Relaxed surfaces of ZrAu4Pd4 (I4/mmm)

Miller indices refer to the conventional cell with roughly a = 8.6 Å, c = 4.0 Å. A slab's termination, or an adsorbate's site, needn't be the most stable one. Unless it was free, the lattice is the bulk crystal's, which may come from another functional.

A (110) slab (8 Au, 8 Pd and 2 Zr atoms), relaxed in RPBE:
18
Lattice="3.9797 0 0 1.9898 6.2779 0 0 0 25.4164" pbc="T T F"
Au 3.98 2.109 7.54
Au 1.99 4.169 7.54
Pd 1.99 0 7.571
Zr 0 0 9.538
Pd 1.99 2.016 9.58
Pd 3.98 4.262 9.58
Pd 1.99 0 11.607
Au 3.98 2.069 11.638
Au 1.99 4.209 11.638
Pd 0 0 13.809
Au 1.99 2.069 13.778
Au 3.98 4.209 13.778
Pd 3.98 2.016 15.836
Pd 1.99 4.262 15.836
Zr 1.99 0 15.878
Pd 0 0 17.846
Au 1.99 2.109 17.877
Au 3.98 4.169 17.877

A (110) slab with H added as an adsorbate (16 Au, 1 H, 16 Pd and 4 Zr atoms), relaxed in RPBE with the first 24 atoms held:
37
Lattice="1.9898 6.2779 0 -7.9593 0 0 0 0 25.4164" pbc="T T F"
Pd -5.97 0 6.321
Pd -1.99 0 6.321
Au -3.98 2.109 6.29
Au 0 2.109 6.29
Au -5.97 4.169 6.29
Au -1.99 4.169 6.29
Zr -3.98 0 8.288
Zr 0 0 8.288
Pd -5.97 2.016 8.33
Pd -1.99 2.016 8.33
Pd -3.98 4.262 8.33
Pd 0 4.262 8.33
Pd -5.97 0 10.357
Pd -1.99 0 10.357
Au -3.98 2.069 10.388
Au 0 2.069 10.388
Au -5.97 4.209 10.388
Au -1.99 4.209 10.388
Au -5.97 2.069 12.528
Au -1.99 2.069 12.528
Au -3.98 4.209 12.528
Au 0 4.209 12.528
Pd -3.98 0 12.559
Pd 0 0 12.559
Zr -5.958 0.003 14.638
Zr -2.011 0.006 14.619
Pd -3.984 2.037 14.58
Pd 0.003 1.996 14.595
Pd -5.97 4.286 14.585
Pd -2.01 4.265 14.593
Pd -3.958 0.02 16.6
Au -5.953 2.114 16.632
Au -1.982 2.115 16.609
Au -0.015 4.176 16.613
Pd -7.91 0.044 16.665
Au -3.938 4.159 16.705
H -5.08 5.112 17.634

A (110) slab with H added as an adsorbate (16 Au, 1 H, 16 Pd and 4 Zr atoms), relaxed in RPBE with the first 24 atoms held:
37
Lattice="1.9898 6.2779 0 -7.9593 0 0 0 0 25.4164" pbc="T T F"
Pd -5.97 0 6.321
Pd -1.99 0 6.321
Au -3.98 2.109 6.29
Au 0 2.109 6.29
Au -5.97 4.169 6.29
Au -1.99 4.169 6.29
Zr -3.98 0 8.288
Zr 0 0 8.288
Pd -5.97 2.016 8.33
Pd -1.99 2.016 8.33
Pd -3.98 4.262 8.33
Pd 0 4.262 8.33
Pd -5.97 0 10.357
Pd -1.99 0 10.357
Au -3.98 2.069 10.388
Au 0 2.069 10.388
Au -5.97 4.209 10.388
Au -1.99 4.209 10.388
Au -5.97 2.069 12.528
Au -1.99 2.069 12.528
Au -3.98 4.209 12.528
Au 0 4.209 12.528
Pd -3.98 0 12.559
Pd 0 0 12.559
Zr -5.97 0 14.647
Zr -1.99 0 14.632
Pd -3.976 2.018 14.591
Pd -0.003 2.014 14.587
Pd -5.973 4.26 14.591
Pd -1.987 4.264 14.587
Au -1.976 2.072 16.636
Au -0.014 4.206 16.636
Pd -7.916 0.005 16.662
Au -5.985 2.149 16.667
Au -3.965 4.129 16.667
Pd -2.033 6.273 16.662
H -5.97 0 16.971

A (110) slab with H added as an adsorbate (16 Au, 1 H, 16 Pd and 4 Zr atoms), relaxed in RPBE with the first 24 atoms held:
37
Lattice="1.9898 6.2779 0 -7.9593 0 0 0 0 25.4164" pbc="T T F"
Pd -5.97 0 6.321
Pd -1.99 0 6.321
Au -3.98 2.109 6.29
Au 0 2.109 6.29
Au -5.97 4.169 6.29
Au -1.99 4.169 6.29
Zr -3.98 0 8.288
Zr 0 0 8.288
Pd -5.97 2.016 8.33
Pd -1.99 2.016 8.33
Pd -3.98 4.262 8.33
Pd 0 4.262 8.33
Pd -5.97 0 10.357
Pd -1.99 0 10.357
Au -3.98 2.069 10.388
Au 0 2.069 10.388
Au -5.97 4.209 10.388
Au -1.99 4.209 10.388
Au -5.97 2.069 12.528
Au -1.99 2.069 12.528
Au -3.98 4.209 12.528
Au 0 4.209 12.528
Pd -3.98 0 12.559
Pd 0 0 12.559
Zr -2.043 0.004 14.626
Pd -3.991 2.035 14.6
Pd 0.008 1.974 14.582
Pd -1.978 4.243 14.6
Pd -5.977 4.303 14.582
Zr -3.927 6.274 14.626
Pd -3.98 0 16.623
Au -5.974 2.101 16.634
Au -1.985 2.102 16.635
Au -3.985 4.176 16.635
Au 0.005 4.177 16.634
Pd 0 0 16.651
H 0 0 18.237

A (110) slab with S added as an adsorbate (16 Au, 16 Pd, 1 S and 4 Zr atoms), relaxed in RPBE with the first 24 atoms held:
37
Lattice="1.9898 6.2779 0 -7.9593 0 0 0 0 25.4164" pbc="T T F"
Pd -5.97 0 6.321
Pd -1.99 0 6.321
Au -3.98 2.109 6.29
Au 0 2.109 6.29
Au -5.97 4.169 6.29
Au -1.99 4.169 6.29
Zr -3.98 0 8.288
Zr 0 0 8.288
Pd -5.97 2.016 8.33
Pd -1.99 2.016 8.33
Pd -3.98 4.262 8.33
Pd 0 4.262 8.33
Pd -5.97 0 10.357
Pd -1.99 0 10.357
Au -3.98 2.069 10.388
Au 0 2.069 10.388
Au -5.97 4.209 10.388
Au -1.99 4.209 10.388
Au -5.97 2.069 12.528
Au -1.99 2.069 12.528
Au -3.98 4.209 12.528
Au 0 4.209 12.528
Pd -3.98 0 12.559
Pd 0 0 12.559
Pd -3.986 2.031 14.639
Pd 0.007 1.998 14.551
Pd -1.98 4.24 14.568
Pd -5.981 4.287 14.603
Zr -3.959 6.266 14.615
Zr -0.024 6.268 14.625
Au -3.965 4.159 16.616
Au -0.019 4.192 16.649
Pd -2.009 6.253 16.584
Au -5.926 2.076 16.697
Au -2.031 2.067 16.701
Pd -5.954 6.248 16.66
S 0.006 1.846 18.128

A (110) slab with S added as an adsorbate (16 Au, 16 Pd, 1 S and 4 Zr atoms), relaxed in RPBE with the first 24 atoms held:
37
Lattice="1.9898 6.2779 0 -7.9593 0 0 0 0 25.4164" pbc="T T F"
Pd -5.97 0 6.321
Pd -1.99 0 6.321
Au -3.98 2.109 6.29
Au 0 2.109 6.29
Au -5.97 4.169 6.29
Au -1.99 4.169 6.29
Zr -3.98 0 8.288
Zr 0 0 8.288
Pd -5.97 2.016 8.33
Pd -1.99 2.016 8.33
Pd -3.98 4.262 8.33
Pd 0 4.262 8.33
Pd -5.97 0 10.357
Pd -1.99 0 10.357
Au -3.98 2.069 10.388
Au 0 2.069 10.388
Au -5.97 4.209 10.388
Au -1.99 4.209 10.388
Au -5.97 2.069 12.528
Au -1.99 2.069 12.528
Au -3.98 4.209 12.528
Au 0 4.209 12.528
Pd -3.98 0 12.559
Pd 0 0 12.559
Zr -1.99 0 14.573
Pd -4.001 2.021 14.592
Pd 0.02 2.007 14.569
Pd -5.948 4.258 14.593
Pd -2.01 4.272 14.57
Zr -5.969 0 14.66
Au -1.984 2.111 16.581
Au -0.005 4.169 16.583
Pd -0.098 0.017 16.681
Au -5.975 2.164 16.669
Au -3.974 4.116 16.672
Pd -1.891 6.262 16.681
S -5.969 0.002 17.967
